Relaxed structures: Fm-3m Li2O(111) on Pm-3m SrMnO3(111)

6 cells of Li2O(111) on 2 of SrMnO3(111), with [1-21] along [01-1]; the film is strained by −4.2% and −4.2% in the plane and +2.2% along its normal. The learned potential PET-MAD placed the film on the substrate, for up to three pairs of terminations. DFT then relaxed up to 6 Å on each side of the interface, with the rest of the substrate held and the rest of the film rigid, and the same atoms of each slab alone.

The interface (84 Li, 22 Mn, 108 O and 22 Sr atoms), relaxed in r2SCAN+rVV10:
236
Lattice="2.679 4.6402 0 -8.037 4.6402 0 0 0 57.6" pbc="T T F"
O -4.795 2.974 6.88
O -0.761 3.706 6.87
Sr -2.876 4.591 7.327
Mn -0.268 3.197 8.407
Mn -2.671 7.626 8.481
O -4.299 7.037 8.896
O 1.079 2.185 8.957
O -1.711 2.415 9.102
O -5.278 4.613 9.18
Sr 2.6 4.654 9.254
O 0.144 4.59 9.424
O -1.716 6.531 9.44
Mn -5.281 6.135 10.269
Mn -0.133 6.193 10.323
O -6.649 5.388 11.348
O -5.404 7.749 11.275
O -1.237 0.868 11.401
O -3.993 5.517 11.428
O -2.763 3.064 11.451
Sr -0.021 3.103 11.498
Sr -5.33 3.093 11.558
O -1.204 5.351 11.598
Mn -0.012 0.024 12.501
Mn -2.662 4.634 12.456
Sr -2.679 1.547 13.618
O 0 1.547 13.618
O -6.698 3.867 13.618
O -4.019 3.867 13.618
O -1.339 3.867 13.618
O 1.34 3.867 13.618
Sr -5.358 6.187 13.618
O -2.679 6.187 13.618
Mn -5.358 3.094 14.711
Mn 0 3.094 14.711
Sr 0 0 15.805
O -4.019 2.32 15.805
O -1.34 2.32 15.805
O 1.339 2.32 15.805
O -5.358 4.64 15.805
Sr -2.679 4.64 15.805
O 0 4.64 15.805
O -4.019 6.96 15.805
Mn -2.679 1.547 16.899
Mn -5.358 6.187 16.899
O -1.34 0.773 17.992
Sr -5.358 3.094 17.992
O -2.679 3.094 17.992
Sr 0 3.094 17.992
O -6.697 5.413 17.992
O -4.018 5.413 17.992
O -1.339 5.413 17.992
O -5.358 7.734 17.992
Mn 0 0 19.086
Mn -2.679 4.64 19.086
Sr -2.679 1.547 20.18
O 0 1.547 20.18
O -6.698 3.867 20.18
O -4.019 3.867 20.18
O -1.339 3.867 20.18
O 1.34 3.867 20.18
Sr -5.358 6.187 20.18
O -2.679 6.187 20.18
Mn -5.358 3.094 21.273
Mn 0 3.094 21.273
Sr 0 0 22.367
O -4.019 2.32 22.367
O -1.34 2.32 22.367
O 1.339 2.32 22.367
O -5.358 4.64 22.367
Sr -2.679 4.64 22.367
O 0 4.64 22.367
O -4.019 6.96 22.367
Mn -2.679 1.547 23.461
Mn -5.358 6.187 23.461
O -1.339 0.773 24.555
Sr -5.358 3.094 24.555
O -2.679 3.094 24.555
Sr 0 3.094 24.555
O -6.697 5.413 24.555
O -4.018 5.413 24.555
O -1.339 5.413 24.555
O -5.358 7.734 24.555
Mn 0 0 25.648
Mn -2.679 4.64 25.648
Sr -0.018 6.192 26.644
O -6.704 3.873 26.722
O -3.992 3.861 26.733
O 1.303 3.856 26.714
O -2.646 6.178 26.74
O -0.081 1.534 26.805
O -1.364 3.87 26.779
Sr -5.348 6.192 26.754
Mn -5.388 3.13 27.832
Mn 0.055 3.087 27.824
Sr -2.789 4.724 28.845
O 1.329 2.347 28.87
O -5.364 4.635 28.861
O -3.983 6.987 28.872
Sr -7.916 4.609 28.979
O 0.069 4.626 28.985
O -4.039 2.382 29.066
O -1.317 2.468 29.176
Mn -2.653 1.537 29.836
Mn -5.314 6.189 30.176
Sr 0.256 3.091 31.15
Sr -5.526 3.23 31.111
O -3.961 5.363 31.059
O -6.683 5.501 31.107
O -5.329 7.731 31.102
O 0.105 5.684 31.456
Li -4.215 4.961 33.033
Li -6.889 5.917 33.081
Li -4.779 7.762 33.065
Li -1.537 6.119 33.236
Li 0.998 4.907 33.253
Li -1.816 3.156 33.398
O -5.247 3.139 33.558
O 0.071 3.163 33.638
O -7.982 4.674 34.026
O -2.557 4.727 34.024
O -5.282 6.218 34.045
O -2.577 1.651 34.153
Li -6.113 4.576 34.544
Li -3.464 6.343 34.548
Li -0.706 1.646 34.633
Li 1.771 3.111 34.6
Li -3.599 3.219 34.597
Li -0.758 4.685 34.686
Li -2.577 1.651 36.016
Li -7.94 4.677 35.961
Li -2.603 4.726 35.975
Li -5.273 6.226 35.953
Li -5.273 3.151 36.169
Li 0.088 3.16 36.158
O -0.785 1.627 36.705
O -3.504 3.176 36.707
O -6.157 4.677 36.695
O -0.795 4.699 36.702
O -3.477 6.266 36.696
O -6.183 7.79 36.692
Li -1.724 3.174 37.383
Li -4.367 4.737 37.379
Li 1.006 4.731 37.371
Li -7.036 6.217 37.369
Li -1.684 6.23 37.38
Li -4.415 7.789 37.371
Li -0.804 1.614 38.716
Li -3.483 3.16 38.716
Li -6.162 4.707 38.716
Li -0.804 4.707 38.716
Li -3.483 6.254 38.716
Li -6.162 7.801 38.716
O -1.697 3.16 39.397
O -4.376 4.706 39.397
O 0.982 4.706 39.397
O -7.055 6.253 39.397
O -1.697 6.253 39.397
O -4.376 7.8 39.397
Li -2.59 1.613 40.074
Li -5.269 3.159 40.074
Li 0.089 3.16 40.074
Li -7.948 4.706 40.074
Li -2.59 4.706 40.074
Li -5.269 6.253 40.074
Li -1.697 3.16 41.409
Li -4.376 4.707 41.409
Li 0.982 4.707 41.409
Li -7.055 6.254 41.409
Li -1.697 6.254 41.409
Li -4.376 7.801 41.409
O -2.59 1.613 42.089
O -5.269 3.16 42.089
O 0.089 3.16 42.089
O -7.948 4.706 42.089
O -2.59 4.706 42.089
O -5.269 6.253 42.089
Li -0.804 1.613 42.767
Li -3.483 3.159 42.767
Li -6.162 4.706 42.767
Li -0.804 4.706 42.767
Li -3.483 6.253 42.767
Li -6.162 7.8 42.767
Li -2.59 1.614 44.101
Li -5.269 3.16 44.101
Li 0.089 3.16 44.101
Li -7.948 4.707 44.101
Li -2.59 4.707 44.101
Li -5.269 6.254 44.101
O -0.804 1.613 44.782
O -3.483 3.16 44.782
O -6.162 4.706 44.782
O -0.804 4.706 44.782
O -3.483 6.253 44.782
O -6.162 7.8 44.782
Li -1.697 3.159 45.459
Li -4.376 4.706 45.459
Li 0.982 4.706 45.459
Li -7.055 6.253 45.459
Li -1.697 6.253 45.459
Li -4.376 7.8 45.459
Li -0.802 1.614 46.775
Li -3.481 3.161 46.775
Li -6.16 4.708 46.775
Li -0.802 4.708 46.775
Li -3.481 6.255 46.775
Li -6.16 7.801 46.775
O -1.694 3.158 47.438
O -4.373 4.704 47.438
O 0.985 4.704 47.438
O -7.052 6.251 47.438
O -1.694 6.251 47.438
O -4.373 7.798 47.438
Li -2.587 1.614 48.119
Li -5.266 3.161 48.119
Li 0.092 3.161 48.119
Li -7.945 4.708 48.119
Li -2.587 4.708 48.119
Li -5.266 6.255 48.119
Li -1.694 3.16 49.444
Li -4.373 4.706 49.444
Li 0.985 4.706 49.444
Li -7.052 6.253 49.444
Li -1.694 6.253 49.444
Li -4.373 7.8 49.444
O -2.587 1.613 50.122
O -5.266 3.159 50.122
O 0.092 3.159 50.122
O -7.945 4.706 50.122
O -2.587 4.706 50.122
O -5.267 6.253 50.122
Li -0.8 1.614 50.783
Li -3.479 3.161 50.783
Li -6.158 4.708 50.783
Li -0.8 4.708 50.783
Li -3.479 6.254 50.783
Li -6.158 7.801 50.783

The strained slab of Fm-3m Li2O(111) alone (84 Li and 42 O atoms), relaxed in r2SCAN+rVV10:
126
Lattice="2.679 4.6402 0 -8.037 4.6402 0 0 0 30.72" pbc="T T F"
Li -1.696 3.174 6.63
Li -4.375 4.721 6.63
Li 0.983 4.721 6.63
Li -7.054 6.268 6.631
Li -1.696 6.268 6.63
Li -4.375 7.814 6.63
O -2.589 1.627 7.29
O -5.268 3.174 7.29
O 0.09 3.174 7.291
O -7.947 4.721 7.29
O -2.589 4.721 7.291
O -5.268 6.268 7.291
Li -0.804 1.627 7.972
Li -3.483 3.174 7.971
Li -6.162 4.721 7.972
Li -0.803 4.721 7.972
Li -3.482 6.268 7.972
Li -6.161 7.815 7.973
Li -2.589 1.629 9.307
Li -5.268 3.175 9.308
Li 0.09 3.175 9.306
Li -7.947 4.722 9.307
Li -2.59 4.721 9.306
Li -5.268 6.268 9.307
O -0.803 1.628 9.984
O -3.482 3.175 9.984
O -6.162 4.722 9.984
O -0.803 4.722 9.984
O -3.482 6.269 9.984
O -6.161 7.815 9.984
Li -1.697 3.175 10.663
Li -4.375 4.722 10.663
Li 0.982 4.722 10.663
Li -7.055 6.269 10.663
Li -1.696 6.268 10.662
Li -4.376 7.815 10.663
Li -0.803 1.63 11.988
Li -3.482 3.176 11.988
Li -6.162 4.723 11.988
Li -0.803 4.723 11.988
Li -3.482 6.27 11.988
Li -6.162 7.816 11.988
O -1.697 3.176 12.668
O -4.375 4.722 12.668
O 0.983 4.722 12.668
O -7.054 6.269 12.668
O -1.696 6.269 12.668
O -4.375 7.816 12.668
Li -2.589 1.629 13.346
Li -5.268 3.175 13.346
Li 0.09 3.175 13.346
Li -7.947 4.722 13.346
Li -2.589 4.722 13.346
Li -5.268 6.269 13.346
Li -1.697 3.176 14.68
Li -4.375 4.723 14.68
Li 0.983 4.723 14.68
Li -7.054 6.27 14.68
Li -1.696 6.27 14.68
Li -4.375 7.816 14.68
O -2.59 1.629 15.361
O -5.269 3.176 15.361
O 0.09 3.176 15.361
O -7.947 4.722 15.361
O -2.589 4.722 15.361
O -5.269 6.269 15.361
Li -0.803 1.629 16.038
Li -3.482 3.175 16.038
Li -6.161 4.722 16.038
Li -0.803 4.722 16.038
Li -3.482 6.269 16.038
Li -6.161 7.816 16.038
Li -2.59 1.63 17.373
Li -5.269 3.176 17.373
Li 0.09 3.176 17.373
Li -7.947 4.723 17.373
Li -2.59 4.723 17.373
Li -5.268 6.27 17.373
O -0.803 1.629 18.054
O -3.482 3.176 18.054
O -6.162 4.722 18.054
O -0.803 4.722 18.054
O -3.482 6.269 18.054
O -6.162 7.816 18.054
Li -1.696 3.175 18.731
Li -4.375 4.722 18.731
Li 0.983 4.722 18.731
Li -7.054 6.269 18.731
Li -1.696 6.269 18.731
Li -4.375 7.816 18.731
Li -0.801 1.63 20.047
Li -3.48 3.177 20.047
Li -6.159 4.724 20.047
Li -0.801 4.724 20.047
Li -3.48 6.271 20.047
Li -6.159 7.817 20.047
O -1.693 3.174 20.71
O -4.372 4.72 20.71
O 0.986 4.72 20.71
O -7.051 6.267 20.71
O -1.693 6.267 20.71
O -4.372 7.814 20.71
Li -2.586 1.63 21.391
Li -5.265 3.177 21.391
Li 0.093 3.177 21.391
Li -7.945 4.724 21.391
Li -2.586 4.724 21.391
Li -5.265 6.271 21.391
Li -1.693 3.176 22.716
Li -4.372 4.722 22.716
Li 0.986 4.722 22.716
Li -7.051 6.269 22.716
Li -1.693 6.269 22.716
Li -4.372 7.816 22.716
O -2.587 1.629 23.394
O -5.266 3.175 23.394
O 0.092 3.175 23.394
O -7.945 4.722 23.394
O -2.587 4.722 23.394
O -5.266 6.269 23.394
Li -0.799 1.63 24.055
Li -3.478 3.177 24.055
Li -6.157 4.724 24.055
Li -0.8 4.724 24.055
Li -3.478 6.27 24.055
Li -6.157 7.817 24.055
